Relaxed point defects in AlZnAsS (Cc)

Each is one defect in a periodic cell, named by the atoms that it adds and removes. Nearby atoms may have rearranged, and its site needn't be the most stable one. Unless it was free, the lattice is the bulk crystal's, which may come from another functional.

S in place of one Al atom (Al11As12S13Zn12, charge +2, atomic moments summing to 0.6 μB), loosely relaxed in r2SCAN:
48
Lattice="3.8793 -7.8212 5.5295 -3.8793 -7.8212 -5.5295 7.8543 3.9106 -5.5679" pbc="T T T"
Al 2.064 -5.052 -8.264
As 4.003 -8.762 -6.963
As 4.012 -0.991 -6.961
S 3.948 -4.942 -6.931
S 7.715 -10.983 -5.594
Al 4 -6.823 -5.55
Zn 0.07 -6.806 -5.513
Zn 3.968 -2.923 -5.529
Zn 7.818 0.854 -5.443
As 5.916 -10.906 -4.232
S 2.009 -10.661 -4.202
As 2.051 -6.816 -4.167
S 5.912 -6.801 -4.206
As 5.946 -2.98 -4.181
S 5.832 0.954 -4.153
S 1.953 -2.831 -4.102
S -1.728 -6.846 -3.964
Zn 6.007 -8.805 -2.887
Zn 9.644 -4.847 -2.865
Zn 1.98 -12.658 -2.8
Al 2.086 -8.794 -2.81
Zn 2.034 -4.864 -2.775
Al 5.905 -4.933 -2.804
Zn 5.877 -1.053 -2.761
Zn -1.876 -8.802 -2.695
Al -1.843 -4.919 -2.733
Al 2.03 -0.941 -2.742
S -0.037 -12.515 -1.572
S 3.994 -8.851 -1.472
As 3.957 -12.657 -1.412
As 0.151 -8.754 -1.378
S 7.786 -4.974 -1.395
S 0.043 -4.907 -1.354
As 3.971 -4.861 -1.391
S 3.896 -0.993 -1.374
As -0.08 -1.058 -1.329
Zn 3.953 -6.848 -0.052
Zn 7.779 -2.935 -0.15
Zn 0.034 -10.762 -0.03
Al 4.007 -10.688 -0.03
Al 7.813 -6.876 -0.014
Al 0.063 -6.8 0.016
Al 3.976 -2.894 -0.032
As 2.002 -2.858 1.345
As 2.042 -10.736 1.387
S 1.953 -6.774 1.389
As 5.863 -6.836 1.392
Al 1.961 -4.841 2.707

As in place of one S atom (Al12As13S11Zn12, charge -1), relaxed in r2SCAN:
48
Lattice="3.8793 -7.8212 5.5295 -3.8793 -7.8212 -5.5295 7.8543 3.9106 -5.5679" pbc="T T T"
Al 2.055 -4.885 -8.325
As 3.991 -8.785 -6.958
S 3.938 -4.954 -6.931
As 0.107 -4.866 -6.935
As 4 -0.927 -6.927
Al 3.997 -6.83 -5.559
Zn 3.986 -2.922 -5.585
Zn 0.05 -6.832 -5.52
As 5.907 -10.769 -4.205
S 1.943 -10.701 -4.158
As 2.055 -6.873 -4.174
S 5.89 -6.792 -4.181
As 5.946 -2.961 -4.195
S 1.975 -2.883 -4.164
S 5.877 1.044 -4.177
As -1.905 -6.835 -4.146
Zn 1.999 -12.714 -2.753
Zn -1.897 -8.791 -2.786
Al 2.014 -8.814 -2.771
Zn 5.935 -8.82 -2.799
Al -1.874 -4.911 -2.751
Zn 2.006 -4.912 -2.785
Al 5.93 -4.912 -2.799
Al 2.006 -1.005 -2.763
Zn 5.915 -0.989 -2.815
S -0.03 -12.751 -1.407
S 3.915 -8.853 -1.395
As 0.065 -8.808 -1.379
S 0.021 -4.922 -1.35
As 3.972 -4.87 -1.407
S 7.81 -4.932 -1.41
S 3.92 -1.043 -1.421
Al 0.042 -14.637 -0.008
Zn 0.063 -10.762 0.004
Al 3.952 -10.741 -0.008
Al 0.048 -6.835 -0.025
Zn 3.958 -6.837 -0.022
Al 7.85 -6.809 -0.008
Zn 0.055 -2.903 -0.007
Al 3.938 -2.91 -0.018
Zn 7.816 -2.917 -0.023
As 2.004 -10.764 1.393
As 5.898 -6.858 1.388
S 1.933 -6.793 1.362
As 1.997 -2.967 1.387
Zn 1.967 -8.797 2.732
Al 1.979 -4.918 2.747
As 3.902 -8.777 4.12

As in place of one Zn atom (Al12As13S12Zn11, charge +3), loosely relaxed in r2SCAN:
48
Lattice="3.8793 -7.8212 5.5295 -3.8793 -7.8212 -5.5295 7.8543 3.9106 -5.5679" pbc="T T T"
Al 2.169 -4.984 -8.367
As 0.105 -4.867 -6.964
As 3.992 -0.976 -6.963
As 4.005 -8.817 -6.918
S 3.971 -4.93 -6.932
Al 4.057 -6.826 -5.629
Zn 7.845 -6.849 -5.575
Zn 3.999 -2.902 -5.558
As 0.083 -6.825 -5.53
S -1.909 -6.766 -4.187
S 5.851 -6.806 -4.164
As 5.921 -2.956 -4.155
S 1.975 -2.859 -4.171
S 5.897 0.998 -4.196
As 5.951 -10.793 -4.138
S 1.988 -10.731 -4.147
As 2.05 -6.818 -4.115
Zn 1.91 -12.767 -2.803
Zn 5.918 -8.802 -2.793
Al 5.939 -4.917 -2.787
Al 1.956 -0.95 -2.812
Zn 5.98 -0.969 -2.824
Zn -1.867 -8.869 -2.744
Al 1.974 -8.904 -2.717
Al -1.879 -4.83 -2.724
Zn 1.927 -4.755 -2.737
S -0.012 -12.756 -1.38
S 3.902 -8.881 -1.422
S -0.003 -4.926 -1.371
As 3.945 -4.897 -1.436
S 7.823 -4.945 -1.418
As 0.032 -0.976 -1.407
S 3.947 -0.988 -1.372
As 0.037 -8.764 -1.345
Al -0.001 -14.659 -0.065
Al 7.886 -6.829 -0.061
Al 0.041 -6.799 0.035
Zn 3.904 -6.85 -0.015
Al 3.947 -2.985 0.04
Zn 7.884 -2.982 -0.041
Zn 0.046 -2.922 -0.013
Al 3.936 -10.68 0.06
As 5.91 -6.856 1.313
As 1.956 -10.754 1.371
S 1.935 -6.787 1.381
As 1.979 -2.961 1.38
Zn 1.945 -8.776 2.742
Al 1.981 -4.919 2.762

As in place of one Zn atom (Al12As13S12Zn11, charge +1), relaxed in r2SCAN:
48
Lattice="3.8793 -7.8212 5.5295 -3.8793 -7.8212 -5.5295 7.8543 3.9106 -5.5679" pbc="T T T"
Al 2.1 -4.947 -8.327
Al 5.907 -0.866 -8.206
As 4.022 -8.786 -6.963
As 0.114 -4.878 -6.894
S 3.955 -4.923 -6.944
As -0.088 -6.966 -5.556
Al 3.995 -6.817 -5.622
Zn 3.998 -2.901 -5.557
Al 7.857 -10.7 -5.523
Zn 7.867 -6.805 -5.548
S 1.976 -10.746 -4.181
As 1.992 -6.829 -4.199
S 5.834 -6.818 -4.184
As 5.984 -3.021 -4.244
S 1.959 -2.887 -4.181
S 5.895 1.026 -4.185
As 5.884 -10.792 -4.148
S -2.106 -6.65 -3.945
Zn 6.051 -1.043 -2.932
Al 1.979 -8.871 -2.809
Zn -1.893 -8.779 -2.773
Zn 5.909 -8.814 -2.785
Al 5.933 -4.931 -2.807
Zn 1.958 -4.84 -2.775
Al 2.057 -1.021 -2.783
Zn 1.972 -12.743 -2.745
S 4.057 -1.278 -1.622
S 3.875 -8.895 -1.426
As 0.06 -8.775 -1.403
As 3.95 -4.96 -1.444
S 0.002 -4.906 -1.362
S 7.823 -4.933 -1.42
As 0.117 -0.915 -1.354
S 0.003 -12.731 -1.337
As 7.814 -8.729 -1.347
Al 3.972 -3.001 -0.059
Zn 7.852 -2.941 -0.062
Al 3.923 -10.711 0.049
Zn 3.951 -6.886 -0.021
Al 0.095 -6.825 -0.021
Al 7.844 -6.774 0.009
Zn 0.062 -2.895 -0.001
As 1.967 -10.713 1.419
As 5.896 -6.862 1.395
S 1.962 -6.758 1.385
As 2.032 -2.917 1.361
Zn 2.023 -8.74 2.79
Al 2.022 -4.872 2.766

As in place of one Zn atom (Al12As13S12Zn11, charge +2, atomic moments summing to 0.6 μB), relaxed in r2SCAN:
48
Lattice="3.8793 -7.8212 5.5295 -3.8793 -7.8212 -5.5295 7.8543 3.9106 -5.5679" pbc="T T T"
Al 2.137 -4.963 -8.351
Al 5.938 -0.9 -8.257
As 4.016 -8.803 -6.945
As 0.117 -4.866 -6.929
S 3.965 -4.927 -6.941
Al 7.847 -10.722 -5.574
Al 4.036 -6.823 -5.63
Zn 7.857 -6.828 -5.557
Zn 3.997 -2.905 -5.559
As 0.027 -6.887 -5.537
S 1.979 -10.745 -4.159
S 5.844 -6.814 -4.171
As 5.95 -2.989 -4.197
S 1.969 -2.872 -4.177
S 5.895 1.012 -4.192
As 5.905 -10.79 -4.144
As 2.041 -6.82 -4.15
S -2.029 -6.709 -4.058
Zn 6.013 -1.001 -2.879
Zn 1.949 -12.766 -2.768
Al 1.972 -8.888 -2.763
Zn -1.884 -8.816 -2.764
Zn 5.907 -8.809 -2.784
Al 5.938 -4.926 -2.795
Zn 1.941 -4.791 -2.753
Al 2.006 -0.987 -2.799
S 4.002 -1.15 -1.514
S -0.003 -12.743 -1.359
S 3.882 -8.886 -1.421
As 0.044 -8.77 -1.373
As 7.842 -8.764 -1.39
S -0.006 -4.916 -1.367
As 3.948 -4.927 -1.442
S 7.828 -4.939 -1.423
As 0.077 -0.945 -1.376
Zn 7.857 -2.96 -0.053
Zn 3.918 -6.862 -0.017
Al 0.066 -6.811 0.006
Al 7.864 -6.8 -0.027
Al 3.961 -2.994 -0.012
Zn 0.058 -2.907 -0.004
Al 3.93 -10.693 0.057
As 5.9 -6.863 1.349
As 1.963 -10.735 1.395
S 1.944 -6.772 1.384
As 2.01 -2.937 1.371
Zn 1.992 -8.76 2.765
Al 2.004 -4.894 2.762

As in place of one Al atom (Al11As13S12Zn12, charge +2), relaxed in r2SCAN:
48
Lattice="3.8793 -7.8212 5.5295 -3.8793 -7.8212 -5.5295 7.8543 3.9106 -5.5679" pbc="T T T"
Al 2.099 -5.003 -8.285
As 3.981 -8.77 -6.943
S 3.957 -4.94 -6.925
As 4.006 -0.97 -6.946
As 7.843 -10.803 -5.57
Zn 0.117 -6.826 -5.614
Al 3.982 -6.825 -5.544
Zn 7.888 -6.782 -5.502
Zn 3.988 -2.921 -5.547
Zn 7.888 0.923 -5.499
S 1.988 -10.702 -4.169
As 2.017 -6.85 -4.168
S 5.88 -6.793 -4.174
As 5.945 -2.963 -4.183
S 5.878 1.001 -4.174
As 5.894 -10.801 -4.147
S -1.915 -6.815 -4.15
S 1.977 -2.868 -4.148
Zn 2.038 -12.714 -2.806
Al 2.031 -8.816 -2.797
Zn 5.946 -8.745 -2.787
Zn 2.014 -4.891 -2.786
Al 5.905 -4.905 -2.793
Zn 9.691 -4.82 -2.833
Al 2.064 -0.98 -2.807
Zn 5.9 -1.018 -2.792
Zn -1.909 -8.834 -2.735
Al -1.882 -4.883 -2.738
As 3.982 -12.633 -1.423
As 0.077 -8.788 -1.397
S 3.934 -8.84 -1.436
S 0.013 -4.931 -1.383
As 3.957 -4.865 -1.405
S 7.797 -4.946 -1.399
S 3.896 -1.026 -1.394
S -0.017 -12.779 -1.346
Zn 3.953 -6.837 -0.054
Zn 7.811 -2.931 -0.102
Al 3.999 -10.684 -0.02
Al 0.038 -6.825 -0.01
Al 7.857 -6.839 -0.023
Al 3.975 -2.919 -0.022
As 2.053 -10.735 1.408
As 5.888 -6.853 1.359
S 1.942 -6.794 1.364
As 2.027 -2.95 1.392
Al 1.935 -4.928 2.747
As 3.866 -8.841 4.094

As in place of one Al atom (Al11As13S12Zn12, charge +1, atomic moments summing to 0.6 μB), relaxed in r2SCAN:
48
Lattice="3.8793 -7.8212 5.5295 -3.8793 -7.8212 -5.5295 7.8543 3.9106 -5.5679" pbc="T T T"
Al 2.069 -4.981 -8.297
Zn 5.966 -4.954 -8.256
As 3.979 -8.767 -6.966
S 3.941 -4.945 -6.922
As 4.009 -0.977 -6.94
Zn 0.096 -6.817 -5.541
Al 3.994 -6.832 -5.55
Zn 3.973 -2.925 -5.537
Zn 7.86 0.973 -5.529
As 5.904 -10.813 -4.185
S 1.987 -10.682 -4.183
As 2.048 -6.853 -4.16
S 5.892 -6.806 -4.185
As 5.939 -2.966 -4.179
S 5.862 1.001 -4.175
S 1.961 -2.865 -4.134
S -1.781 -6.867 -3.983
Zn 9.721 -4.87 -2.862
Zn 1.997 -12.689 -2.813
Al 2.038 -8.812 -2.784
Zn 5.955 -8.793 -2.806
Zn 2.018 -4.891 -2.78
Al 5.913 -4.92 -2.799
Al 2.032 -0.973 -2.777
Zn 5.882 -1.016 -2.784
Al -1.854 -4.923 -2.716
S -0.067 -12.646 -1.507
As 3.957 -12.669 -1.417
S 3.94 -8.863 -1.424
As 0.1 -8.787 -1.367
S 7.801 -4.952 -1.411
S 0.031 -4.916 -1.352
As 3.968 -4.864 -1.401
S 3.891 -1.012 -1.381
Zn 3.951 -6.846 -0.052
Zn 7.824 -2.925 -0.106
As 0.069 -14.636 -0.008
Zn 0.042 -10.74 0.014
Al 3.976 -10.721 -0.012
Al 0.041 -6.821 -0.004
Al 7.844 -6.842 -0.026
Al 3.963 -2.909 -0.02
As 2.021 -10.796 1.394
As 5.884 -6.852 1.365
S 1.935 -6.794 1.358
As 1.992 -2.917 1.354
Al 1.922 -4.889 2.695
As 3.85 -8.807 4.106

Zn in place of one S atom (Al12As12S11Zn13, charge +2), relaxed in r2SCAN:
48
Lattice="3.8793 -7.8212 5.5295 -3.8793 -7.8212 -5.5295 7.8543 3.9106 -5.5679" pbc="T T T"
Al 2.055 -4.924 -8.339
Al 5.989 -0.793 -8.114
Zn 5.926 -5.187 -8.02
As 3.993 -8.762 -6.936
S 3.891 -4.956 -6.877
As 3.952 -0.981 -6.92
Al 7.653 -10.716 -5.81
Zn 0.369 -6.869 -5.836
Al 3.954 -6.846 -5.501
Zn 7.837 -6.847 -5.518
Zn 3.985 -2.931 -5.523
Zn 7.855 1.043 -5.539
As 5.959 -10.759 -4.155
S 1.979 -10.705 -4.182
S 5.861 -6.782 -4.15
As 5.938 -2.959 -4.164
S 1.969 -2.892 -4.177
S 5.883 1.03 -4.178
Zn -1.788 -6.968 -4.138
As 1.978 -6.866 -4.105
Zn 1.981 -12.723 -2.851
Al 2.015 -8.863 -2.775
Zn 5.894 -8.769 -2.804
Zn 2.012 -4.854 -2.784
Al 5.93 -4.898 -2.761
Al 2.038 -0.995 -2.834
Zn 5.941 -0.991 -2.816
As 3.931 -12.66 -1.459
As 0.063 -0.991 -1.457
S -0.025 -12.694 -1.443
S 3.902 -8.865 -1.405
As 3.955 -4.872 -1.398
S 7.846 -4.939 -1.413
S 3.92 -1.059 -1.449
As 0.097 -8.755 -1.326
S 0.049 -4.887 -1.319
Zn 7.87 -2.922 -0.055
Al 3.981 -10.737 -0.023
Al 0.043 -6.79 0.049
Zn 3.939 -6.848 -0.045
Al 7.869 -6.81 -0.024
Al 3.981 -2.914 -0.026
As 2 -10.813 1.342
As 5.897 -6.87 1.331
As 1.992 -2.884 1.342
S 1.948 -6.765 1.38
Zn 1.936 -8.787 2.708
Al 1.948 -4.865 2.738

Zn in place of one S atom (Al12As12S11Zn13, charge +4), relaxed in r2SCAN:
48
Lattice="3.8793 -7.8212 5.5295 -3.8793 -7.8212 -5.5295 7.8543 3.9106 -5.5679" pbc="T T T"
Al 2.052 -4.905 -8.308
Zn 5.944 -5.179 -7.957
Al 6.006 -0.549 -7.974
As 3.966 -8.733 -6.863
S 3.908 -4.944 -6.876
As 3.971 -0.978 -6.915
Al 7.501 -10.727 -5.903
Zn 0.521 -6.816 -5.825
Al 3.997 -6.795 -5.451
Zn 7.865 -6.783 -5.5
Zn 4.05 -2.942 -5.543
Al 7.876 -2.883 -5.51
Zn 7.798 0.931 -5.499
S 2.02 -2.923 -4.212
S 5.867 1.046 -4.152
S 2.009 -10.715 -4.131
As 5.993 -10.745 -4.126
As 2.043 -6.86 -4.069
S 5.916 -6.754 -4.141
As 5.943 -2.944 -4.126
Al 2.041 -1.025 -2.951
Zn 9.555 -4.782 -2.929
Zn 1.978 -12.733 -2.823
Al 2.059 -8.851 -2.756
Zn 5.929 -8.719 -2.817
Zn 2.025 -4.843 -2.792
Zn 6.009 -0.959 -2.842
Al 5.92 -4.888 -2.737
Al 9.755 -0.984 -2.738
S -0.033 -12.688 -1.433
As 3.919 -12.662 -1.443
S 3.953 -8.848 -1.408
As 3.946 -4.906 -1.394
S 7.817 -4.905 -1.363
As 0.125 -8.735 -1.339
S 0.075 -4.893 -1.314
S 3.815 -1.074 -1.349
Al 4.039 -10.715 -0.047
Zn 3.94 -6.87 -0.046
Al 7.856 -6.815 -0.012
Al 4.067 -3.008 0.006
Zn 7.871 -2.903 0.003
Zn 1.805 -0.864 0.091
As 5.884 -6.849 1.337
As 2.073 -10.708 1.363
S 1.935 -6.713 1.396
As 2.021 -2.916 1.367
As 3.877 -8.89 3.988

Zn in place of one S atom (Al12As12S11Zn13, charge -2), relaxed in r2SCAN:
48
Lattice="3.8793 -7.8212 5.5295 -3.8793 -7.8212 -5.5295 7.8543 3.9106 -5.5679" pbc="T T T"
Al 2.089 -4.847 -8.363
Al 5.958 -1.525 -8.109
As 0.186 -4.925 -6.952
S 3.935 -4.899 -6.918
As 3.939 -0.951 -6.874
Al 7.744 -10.637 -5.704
Al 4.043 -6.79 -5.581
Zn 0.211 -6.924 -5.497
Zn 3.892 -2.921 -5.516
Zn -1.902 -6.744 -4.636
As 5.819 -10.75 -4.265
S 1.937 -10.691 -4.158
S 5.924 -6.788 -4.178
As 5.94 -2.988 -4.223
S 5.872 1.072 -4.214
As 2.179 -6.886 -4.13
S 1.933 -2.913 -4.086
Zn 5.916 -0.984 -2.891
Zn 5.922 -8.856 -2.799
Al 5.892 -4.913 -2.789
Zn 2.024 -12.712 -2.701
Al 2.081 -8.83 -2.741
Zn 1.985 -4.943 -2.729
Al 1.996 -0.987 -2.74
Zn -1.728 -8.159 -2.644
S -0.106 -12.672 -1.537
S 3.969 -1.082 -1.5
As 7.843 -0.912 -1.473
S 7.792 -4.958 -1.442
S 3.928 -8.914 -1.301
As 0.176 -8.822 -1.296
S 0.051 -4.93 -1.251
As 3.952 -4.853 -1.347
Zn 7.761 -2.899 -0.092
Al 3.942 -10.866 0.031
Zn 0.096 -10.83 0.016
Al 0.117 -6.843 0.036
Zn 3.932 -6.842 0.02
Al 7.827 -6.807 -0.003
Zn 0.068 -2.808 -0.015
Al 3.904 -2.847 0.012
As 1.986 -11.221 1.421
S 1.945 -6.754 1.428
As 5.894 -6.843 1.411
As 1.973 -2.611 1.446
Zn 1.93 -9.114 2.659
Al 1.923 -4.725 2.662
As 3.819 -8.756 4.027

Zn in place of one S atom (Al12As12S11Zn13, charge -4), loosely relaxed in r2SCAN:
48
Lattice="3.8793 -7.8212 5.5295 -3.8793 -7.8212 -5.5295 7.8543 3.9106 -5.5679" pbc="T T T"
Al 2.047 -4.891 -8.346
Zn 5.879 -4.405 -8.277
As 4.107 -0.993 -7.074
S 3.876 -4.969 -6.89
As 0.146 -4.8 -6.918
Al 4.019 -6.848 -5.568
Zn 3.908 -2.857 -5.583
Zn -1.705 -7.877 -5.054
Zn -0.034 -6.194 -4.922
As 5.951 -3.004 -4.261
As 5.846 -10.777 -4.228
S 5.918 -6.798 -4.21
S 5.864 1.033 -4.192
S 1.943 -10.704 -4.142
As 2.147 -6.861 -4.129
S 1.924 -2.887 -4.122
Al -2.094 -5.806 -3.503
Zn 5.904 -1.045 -2.872
Al 1.998 -8.802 -2.764
Al 5.926 -4.929 -2.827
Zn 2.014 -12.761 -2.677
Zn 5.927 -8.879 -2.734
Zn 1.991 -4.937 -2.655
Al 1.98 -1.016 -2.711
S -0.068 -12.704 -1.473
S 3.945 -1.176 -1.516
As 7.854 -0.982 -1.46
As 0.059 -8.763 -1.396
S 3.887 -8.822 -1.363
S 7.779 -4.978 -1.416
As 4.017 -4.865 -1.363
S 0.09 -4.897 -1.277
Al 7.854 -6.922 -0.074
Al 0.102 -6.78 -0.06
Zn 0.168 -10.686 -0.007
Al 3.879 -10.705 0.029
Zn 3.964 -6.831 0.012
Zn 0.172 -2.896 -0.034
Al 3.909 -2.9 0.018
Zn 7.779 -2.943 -0.049
Al 0.104 -14.426 0.138
S 1.94 -6.852 1.378
As 5.933 -6.881 1.401
As 1.986 -10.998 1.459
As 2.018 -2.881 1.505
Zn 1.969 -8.988 2.724
Al 1.972 -4.936 2.696
As 3.851 -8.678 4.171

Zn in place of one S atom (Al12As12S11Zn13, charge +1, atomic moments summing to 0.4 μB), relaxed in r2SCAN:
48
Lattice="3.8793 -7.8212 5.5295 -3.8793 -7.8212 -5.5295 7.8543 3.9106 -5.5679" pbc="T T T"
Al 2.073 -4.891 -8.359
Zn 5.968 -5.037 -8.054
Al 6.046 -0.95 -8.085
As 3.978 -8.753 -6.946
S 3.902 -4.941 -6.884
As 3.975 -0.962 -6.892
Zn 0.299 -6.865 -5.853
Zn 7.843 -6.883 -5.526
Al 3.941 -6.834 -5.513
Zn 3.963 -2.92 -5.519
Zn 7.868 1.077 -5.53
As 6.027 -10.759 -4.212
S 1.988 -10.694 -4.197
Zn -1.859 -6.781 -4.18
As 5.934 -2.975 -4.172
S 1.948 -2.914 -4.175
S 5.876 1.038 -4.171
As 1.945 -6.867 -4.129
S 5.842 -6.791 -4.149
Zn 1.962 -12.709 -2.843
Al 2.017 -8.855 -2.774
Zn 5.941 -8.811 -2.803
Zn 1.98 -4.88 -2.766
Al 5.912 -4.908 -2.76
Al 1.995 -1.018 -2.83
Zn 5.93 -0.999 -2.833
S -0.03 -12.695 -1.468
As 3.943 -12.644 -1.486
S 3.902 -1.068 -1.468
S 3.913 -8.876 -1.409
As 3.938 -4.872 -1.393
S 7.82 -4.937 -1.411
As 0.128 -8.776 -1.29
S 0.084 -4.877 -1.231
Al 0.007 -14.655 -0.236
Zn 7.914 -2.911 -0.056
Al 3.942 -10.751 -0.013
Zn 3.937 -6.853 -0.038
Al 7.858 -6.805 -0.013
Al 3.964 -2.904 -0.018
Al 0.068 -6.802 0.068
As 5.889 -6.87 1.348
As 1.975 -10.899 1.373
S 1.952 -6.772 1.408
As 1.993 -2.84 1.376
Zn 1.9 -8.847 2.685
Al 1.949 -4.846 2.743
As 3.881 -8.839 4.022

Zn in place of one S atom (Al12As12S11Zn13, charge +3, atomic moments summing to 0.5 μB), relaxed in r2SCAN:
48
Lattice="3.8793 -7.8212 5.5295 -3.8793 -7.8212 -5.5295 7.8543 3.9106 -5.5679" pbc="T T T"
Al 2.056 -4.914 -8.324
Zn 5.944 -5.128 -8.027
Al 5.995 -0.615 -8.007
As 3.982 -8.75 -6.897
S 3.908 -4.946 -6.891
As 3.958 -0.983 -6.917
Al 7.673 -10.713 -5.786
Zn 0.325 -6.821 -5.739
Al 3.971 -6.814 -5.49
Zn 7.841 -6.823 -5.524
Zn 4.015 -2.944 -5.532
Al 7.887 -2.886 -5.506
Zn 7.833 0.977 -5.536
Zn -2.002 -8.338 -5.151
As 5.973 -10.758 -4.151
S 1.993 -10.708 -4.159
S 5.886 -6.768 -4.157
S 1.991 -2.92 -4.195
S 5.879 1.035 -4.171
As 2.007 -6.874 -4.105
As 5.935 -2.949 -4.139
Zn 9.672 -4.827 -2.894
Al 2.037 -1.029 -2.892
Zn 1.987 -12.721 -2.839
Al 2.036 -8.852 -2.762
Zn 5.913 -8.751 -2.826
Zn 2.03 -4.874 -2.797
Al 5.929 -4.9 -2.755
Zn 5.982 -0.962 -2.83
Al 9.792 -0.975 -2.757
As 3.929 -12.668 -1.453
As 0.03 -1.038 -1.497
S -0.009 -12.702 -1.429
S 3.935 -8.862 -1.414
As 3.958 -4.907 -1.4
S 7.832 -4.924 -1.388
S 3.858 -1.071 -1.391
As 0.107 -8.748 -1.328
S 0.069 -4.902 -1.324
Al 4.012 -10.732 -0.045
Zn 3.944 -6.874 -0.045
Al 7.857 -6.815 -0.014
Al 4.037 -2.977 -0.027
Zn 7.874 -2.918 -0.025
As 2.036 -10.762 1.345
As 5.889 -6.866 1.344
As 2.012 -2.913 1.333
S 1.949 -6.73 1.394

Zn in place of one S atom (Al12As12S11Zn13, charge -1, atomic moments summing to 0.5 μB), relaxed in r2SCAN:
48
Lattice="3.8793 -7.8212 5.5295 -3.8793 -7.8212 -5.5295 7.8543 3.9106 -5.5679" pbc="T T T"
Al 2.107 -4.849 -8.385
Al 5.998 -1.423 -8.03
As 3.975 -8.736 -6.979
As 0.148 -4.859 -7.021
S 3.924 -4.901 -6.901
As 3.938 -0.967 -6.854
Zn 0.212 -6.888 -5.723
Al 3.99 -6.799 -5.552
Zn 3.908 -2.932 -5.488
Zn -1.869 -6.704 -4.523
As 5.941 -10.749 -4.283
S 1.962 -10.679 -4.188
As 2.047 -6.88 -4.153
S 5.87 -6.795 -4.15
As 5.942 -2.992 -4.191
S 5.891 1.059 -4.201
S 1.92 -2.926 -4.12
Zn 5.934 -0.991 -2.87
Zn 2.004 -12.698 -2.791
Zn 5.931 -8.855 -2.804
Al 5.885 -4.916 -2.762
Al 1.982 -1.011 -2.784
Al 2.044 -8.833 -2.748
Zn 1.967 -4.932 -2.743
Zn -1.793 -8.251 -2.563
S -0.067 -12.671 -1.541
S 3.938 -1.078 -1.508
S 7.801 -4.963 -1.432
As 3.925 -4.858 -1.354
S 3.915 -8.899 -1.337
As 0.161 -8.828 -1.265
S 0.074 -4.931 -1.205
Al -0.013 -14.593 -0.236
Zn 7.838 -2.906 -0.083
Zn 0.048 -10.841 0.04
Al 3.917 -10.834 0.018
Zn 3.924 -6.842 0.014
Al 7.847 -6.811 0.003
Al 3.911 -2.857 0.007
Zn 0.091 -2.823 0.02
Al 0.122 -6.855 0.079
As 1.969 -11.189 1.426
As 5.893 -6.861 1.385
S 1.955 -6.755 1.454
As 2 -2.617 1.463
Zn 1.904 -9.071 2.671
Al 1.935 -4.726 2.688
As 3.832 -8.814 4.012

Zn in place of one S atom (Al12As12S11Zn13, charge -3, atomic moments summing to 0.5 μB), loosely relaxed in r2SCAN:
48
Lattice="3.8793 -7.8212 5.5295 -3.8793 -7.8212 -5.5295 7.8543 3.9106 -5.5679" pbc="T T T"
Al 2.061 -4.857 -8.334
S 3.896 -4.951 -6.901
As 0.166 -4.917 -6.9
As 3.991 -0.941 -6.883
Al 7.796 -10.665 -5.644
Al 4.04 -6.814 -5.566
Zn 3.935 -2.949 -5.56
Zn 0.16 -6.92 -5.421
Zn -1.926 -6.727 -4.533
As 5.822 -10.775 -4.259
S 1.92 -10.723 -4.153
S 5.944 -6.817 -4.191
As 5.96 -2.99 -4.234
S 5.861 1.049 -4.18
As 2.176 -6.895 -4.123
S 1.944 -2.912 -4.11
Zn 5.906 -1.014 -2.851
Zn 5.956 -8.883 -2.792
Al 5.917 -4.935 -2.816
Al 2.062 -8.844 -2.75
Zn -1.738 -8.179 -2.729
Al -1.877 -5.27 -2.69
Zn 1.983 -4.941 -2.728
Al 1.98 -1.012 -2.724
Zn 2.01 -12.744 -2.647
S -0.122 -12.7 -1.521
S 3.951 -1.116 -1.495
As 7.859 -0.94 -1.46
S 7.787 -4.953 -1.43
As 3.98 -4.869 -1.373
S 3.935 -8.903 -1.341
As 0.144 -8.827 -1.343
S 0.041 -4.896 -1.276
Zn 7.748 -2.915 -0.063
Zn 0.118 -10.822 -0.023
Al 3.915 -10.812 0.038
Al 0.094 -6.84 -0.036
Zn 3.964 -6.849 0
Al 7.827 -6.808 0.006
Al 3.885 -2.888 0.015
Zn 0.091 -2.824 0.011
As 5.896 -6.854 1.433
S 1.937 -6.763 1.367
As 1.976 -10.971 1.457
As 1.985 -2.697 1.466
Zn 1.954 -8.899 2.621
Al 1.929 -4.775 2.643
As 3.814 -8.76 4.066

Zn in place of one As atom (Al12As11S12Zn13, charge +1), loosely relaxed in r2SCAN:
48
Lattice="3.8793 -7.8212 5.5295 -3.8793 -7.8212 -5.5295 7.8543 3.9106 -5.5679" pbc="T T T"
Al 2.089 -4.96 -8.335
S 4.031 -4.802 -7.072
As 3.963 -8.651 -6.85
As 0.21 -5.053 -6.805
Al 7.827 -10.795 -5.575
Al 4.156 -6.539 -5.578
Zn 4.045 -2.858 -5.608
Zn -0.139 -7.1 -5.504
Zn 2.123 -6.867 -4.364
S 1.982 -2.842 -4.256
S 1.929 -10.829 -4.161
As 5.877 -10.816 -4.173
S 5.972 -6.8 -4.159
As 5.957 -2.94 -4.171
S 5.884 1.003 -4.203
S -2.019 -6.82 -4.149
Al 1.755 -8.897 -2.886
Zn -1.882 -8.841 -2.843
Zn 5.879 -8.842 -2.804
Al -1.894 -4.912 -2.8
Al 6.001 -4.922 -2.815
Zn 2.067 -4.619 -2.752
Al 2.015 -1.008 -2.79
Zn 5.96 -0.981 -2.79
Al 9.807 -1.01 -2.758
Zn 2.056 -12.852 -2.697
S 3.796 -8.91 -1.523
As 7.873 -8.737 -1.463
S 0.049 -5.013 -1.487
As 3.999 -5.015 -1.458
S -0.005 -12.816 -1.368
S 7.846 -4.895 -1.403
S 3.909 -1.16 -1.404
As 0.048 -1 -1.415
As -0.031 -8.845 -1.343
Al 3.931 -10.768 -0.082
Al 7.877 -6.805 -0.055
Zn 0.061 -10.824 -0.002
Zn 3.906 -6.961 -0.023
Al 0.051 -6.857 -0.011
Al 3.933 -3.069 -0.024
Zn 0.031 -2.962 -0.04
Zn 7.816 -2.866 -0.029
As 2.024 -10.788 1.347
As 5.906 -6.898 1.329
S 1.919 -6.802 1.387
As 1.977 -3.018 1.351
Zn 1.972 -8.821 2.731
